Relaxed point defects in CdInTeSb (Pmn21)

Each is one defect in a periodic cell, named by the atoms that it adds and removes. Nearby atoms may have rearranged, and its site needn't be the most stable one. Unless it was free, the lattice is the bulk crystal's, which may come from another functional.

Sb in place of one Te atom (Cd24In24Sb25Te23, charge -1), relaxed in r2SCAN:
96
Lattice="0 9.2871 -13.135 0 -9.2871 -13.135 -13.8781 9.2871 0" pbc="T T T"
Te -11.544 8.141 -24.571
In -11.585 5.726 -23.004
In -6.937 5.717 -23
Cd -2.242 1.23 -22.907
Sb 0 -3.42 -21.358
Sb -4.614 5.838 -21.393
Sb -9.259 5.858 -21.393
Sb -0.003 1.112 -21.301
Te -4.64 1.165 -21.285
In -0.001 3.457 -19.809
Cd -4.616 -1.211 -19.677
Cd 0 -1.135 -19.695
In -9.247 3.586 -19.718
In -4.602 3.569 -19.705
Cd -9.261 8.077 -19.678
Sb -6.933 3.447 -18.107
Sb -11.567 3.451 -18.111
Sb -2.282 3.467 -18.11
Sb -11.595 12.754 -18.114
Te -2.316 -1.156 -17.973
Te -6.938 -1.145 -17.993
Te -11.561 8.131 -17.976
Te -6.939 8.143 -17.994
In -2.319 -3.563 -16.437
Cd -11.566 1.241 -16.397
Cd -6.938 1.238 -16.39
Cd -2.317 1.251 -16.403
In -11.559 5.724 -16.439
In -6.938 5.718 -16.44
In -2.314 5.716 -16.439
Cd -11.563 10.539 -16.404
Cd -6.943 10.526 -16.391
Sb -4.634 -3.435 -14.828
Sb 0 -3.437 -14.828
Sb -9.246 5.854 -14.828
Sb -4.629 5.851 -14.826
Sb 0 5.862 -14.819
Te -0.002 -8.126 -14.708
Te -9.252 1.159 -14.71
Te -4.627 1.156 -14.702
Te -0.001 1.157 -14.705
Te -9.253 10.446 -14.701
Te -4.629 10.443 -14.711
In -4.623 -5.701 -13.159
In -9.26 3.588 -13.158
In -4.631 3.582 -13.153
In -0.002 3.584 -13.151
In -9.251 12.871 -13.151
In -0.003 -5.699 -13.142
Cd -9.249 -1.229 -13.112
Cd -4.629 -1.229 -13.108
Cd -0.001 -1.228 -13.106
Cd -9.249 8.06 -13.108
Cd -4.631 8.057 -13.111
Cd -0.002 8.064 -13.093
Sb -2.332 -5.865 -11.545
Sb -11.551 3.418 -11.546
Sb -6.944 3.446 -11.54
Sb -2.317 3.451 -11.536
Sb -11.564 12.734 -11.535
Sb -6.937 12.734 -11.54
Te -6.938 -1.145 -11.419
Te -2.318 -1.146 -11.422
Te -11.562 8.136 -11.423
Te -6.941 8.143 -11.418
Te -2.337 8.145 -11.437
In -2.292 -3.585 -9.877
In -11.59 5.698 -9.878
In -6.945 5.716 -9.865
In -2.295 5.73 -9.868
Cd -11.644 1.227 -9.774
Cd -6.943 1.24 -9.818
Cd -2.312 1.237 -9.822
Cd -11.567 10.52 -9.823
Cd -6.938 10.527 -9.817
Sb -9.267 5.841 -8.259
Sb -4.622 5.857 -8.258
Sb -0.002 -3.454 -8.228
Te -9.242 1.165 -8.152
Te -0.001 1.148 -8.137
Te -4.624 1.156 -8.136
Te -9.256 10.447 -8.135
In -9.274 3.569 -6.574
In -4.628 3.584 -6.586
In 0 3.581 -6.602
Cd -4.626 -1.233 -6.544
Cd 0 -1.239 -6.55
Cd -9.252 8.056 -6.545
Sb -6.943 3.447 -4.975
Sb -2.311 3.453 -4.975
Te -2.314 -1.142 -4.856
Te -11.564 8.144 -4.857
Cd -2.315 1.243 -3.262
In -11.565 5.714 -3.306
In -6.941 5.717 -3.305
Sb -9.25 5.852 -1.691

One Cd vacancy (Cd23In24Sb24Te24, charge -2), relaxed in r2SCAN:
95
Lattice="0 9.2871 -13.135 0 -9.2871 -13.135 -13.8781 9.2871 0" pbc="T T T"
Te -11.568 8.133 -24.576
Cd -2.304 1.274 -23.007
In -11.587 5.684 -23.042
In -6.941 5.708 -23.02
Sb -9.267 5.833 -21.42
Sb -4.615 5.839 -21.412
Te -4.619 1.155 -21.297
Te 0.001 1.151 -21.294
In -0.001 3.597 -19.75
Cd -4.598 -1.243 -19.691
Cd 0 -1.235 -19.668
In -9.269 3.577 -19.723
In -4.616 3.575 -19.724
Cd -9.279 8.041 -19.69
Sb -6.943 3.447 -18.116
Sb -2.299 3.424 -18.107
Sb -11.583 3.475 -18.103
Sb -11.581 12.713 -18.108
Te -6.934 -1.154 -18.006
Te -2.312 -1.15 -17.986
Te -11.566 8.134 -17.986
Te -6.942 8.132 -18.005
In -2.299 5.716 -16.461
In -2.175 -3.57 -16.364
Cd -11.59 1.247 -16.414
Cd -6.925 1.237 -16.386
In -11.707 5.716 -16.363
In -6.957 5.714 -16.428
Cd -6.962 10.522 -16.384
Cd -2.167 1.236 -16.331
Cd -11.716 10.524 -16.333
Sb -4.59 -3.425 -14.849
Sb -4.618 5.827 -14.839
Sb -9.292 5.861 -14.845
Sb -13.876 15.112 -14.826
Te -0.003 -8.088 -14.702
Te -4.6 1.132 -14.727
Te -9.264 1.158 -14.723
Te -9.286 10.423 -14.723
Te -4.62 10.445 -14.722
Sb -0.002 -3.082 -14.636
Te -0.001 0.936 -14.565
In -0.001 -5.545 -13.26
In -0.001 3.46 -13.259
In -4.606 -5.688 -13.168
In -4.605 3.545 -13.168
In -9.276 3.597 -13.166
In -9.278 12.838 -13.165
Cd -9.252 -1.24 -13.138
Cd -4.627 8.046 -13.136
Cd -0.002 8.069 -13.146
Cd -4.527 -1.252 -13.048
Cd -9.356 8.038 -13.049
Sb -2.281 -5.796 -11.571
Te -2.133 -1.185 -11.58
Sb -6.941 3.44 -11.57
Sb -2.288 3.396 -11.565
Sb -11.6 3.489 -11.568
Te -11.749 8.099 -11.579
Sb -11.596 12.686 -11.56
Sb -6.94 12.73 -11.57
Te -6.935 -1.156 -11.445
Te -6.945 8.132 -11.447
Te -2.31 8.134 -11.438
In -2.32 -3.476 -9.942
Cd -2.336 1.082 -9.936
Cd -11.575 1.271 -9.872
In -6.939 5.708 -9.888
In -2.297 5.68 -9.91
In -11.557 5.81 -9.94
Cd -11.544 10.367 -9.937
Cd -6.933 1.235 -9.842
Cd -6.947 10.523 -9.843
Sb -0.001 -3.437 -8.304
Sb -9.261 5.84 -8.276
Sb -4.613 5.835 -8.285
Sb -0.004 5.837 -8.265
Te 0 1.145 -8.198
Te -9.262 1.152 -8.162
Te -4.614 1.158 -8.155
Te -9.266 10.443 -8.155
Cd -4.628 -1.236 -6.565
In 0 3.538 -6.618
In -9.264 3.572 -6.591
In -4.607 3.58 -6.588
Cd -13.876 8.057 -6.593
Cd -9.248 8.052 -6.564
Sb -6.936 3.441 -4.984
Sb -2.295 3.475 -4.967
Te -2.306 -1.146 -4.875
Te -11.57 8.142 -4.874
Cd -2.295 1.246 -3.279
In -11.574 5.717 -3.326
In -6.921 5.71 -3.302
Sb -9.255 5.828 -1.707

Cd in place of one In atom (Cd25In23Sb24Te24, charge -1), relaxed in r2SCAN:
96
Lattice="0 9.2871 -13.135 0 -9.2871 -13.135 -13.8781 9.2871 0" pbc="T T T"
Te -11.568 8.136 -24.566
Cd -2.328 1.265 -22.987
In -11.567 5.709 -23.024
In -6.936 5.703 -23.022
Sb -9.251 5.842 -21.411
Sb -4.626 5.852 -21.405
Te -4.637 1.151 -21.278
Te -0.001 1.151 -21.299
Cd -4.633 -1.233 -19.694
Cd 0 -1.225 -19.694
In -9.261 3.579 -19.731
In -4.63 3.581 -19.738
In 0 3.58 -19.746
Cd -9.244 8.053 -19.694
Sb -6.942 3.442 -18.119
Sb -2.315 3.448 -18.123
Sb -11.563 3.451 -18.112
Sb -11.564 12.732 -18.124
Te -6.939 -1.149 -17.999
Te -2.322 -1.134 -18.018
Te -6.94 8.137 -17.997
Te -11.554 8.151 -18.02
In -2.31 5.719 -16.451
In -2.273 -3.547 -16.442
Cd -11.587 1.23 -16.4
Cd -6.945 1.235 -16.397
Cd -2.312 1.241 -16.402
In -11.604 5.738 -16.444
In -6.954 5.712 -16.442
Cd -11.567 10.524 -16.404
Cd -6.934 10.521 -16.396
Sb -4.612 -3.455 -14.841
Sb 0.001 -3.47 -14.823
Sb -9.268 5.831 -14.839
Sb -4.628 5.847 -14.84
Sb 0.001 5.842 -14.833
Te -9.259 1.164 -14.718
Te -4.625 1.151 -14.714
Te 0 1.151 -14.716
Te -9.255 10.436 -14.715
Te -4.621 10.45 -14.718
Cd -0.001 -5.745 -13.214
In -4.628 3.579 -13.163
In -0.002 3.572 -13.173
In -9.254 12.864 -13.163
In -4.59 -5.709 -13.13
Cd 0.001 -1.26 -13.147
Cd -9.257 -1.226 -13.125
Cd -4.617 -1.245 -13.12
In -9.289 3.578 -13.127
Cd -9.265 8.04 -13.12
Cd -4.623 8.062 -13.124
Cd -0.001 8.067 -13.137
Sb -2.277 -5.855 -11.583
Sb -11.603 3.43 -11.583
Sb -6.937 3.441 -11.564
Sb -2.312 3.436 -11.555
Sb -11.571 12.722 -11.554
Sb -6.942 12.728 -11.565
Te -6.938 -1.152 -11.437
Te -2.309 -1.164 -11.427
Te -11.571 8.118 -11.424
Te -6.942 8.134 -11.438
Te -2.311 8.139 -11.431
In -2.322 -3.626 -9.902
Cd -11.55 1.262 -9.851
In -11.557 5.656 -9.899
In -6.945 5.704 -9.886
In -2.316 5.711 -9.89
Cd -6.939 1.239 -9.839
Cd -2.313 1.222 -9.841
Cd -11.566 10.506 -9.842
Cd -6.939 10.525 -9.84
Sb 0 -3.437 -8.28
Sb -4.63 5.843 -8.275
Sb -0.003 5.844 -8.27
Sb -9.253 5.851 -8.269
Te -9.252 10.44 -8.151
Te -9.242 1.15 -8.142
Te -4.626 1.154 -8.149
Te 0 1.152 -8.149
Cd -4.631 -1.234 -6.554
Cd 0 -1.241 -6.553
In -9.246 3.58 -6.602
In -4.617 3.579 -6.594
In -0.001 3.575 -6.589
Cd -9.248 8.052 -6.555
Sb -6.936 3.44 -4.983
Sb -2.316 3.453 -4.975
Te -2.322 -1.149 -4.875
Te -11.556 8.135 -4.874
Cd -2.293 1.233 -3.264
In -11.565 5.716 -3.317
In -6.924 5.712 -3.31
Sb -9.249 5.846 -1.705
Te -0.001 1.118 -1.608
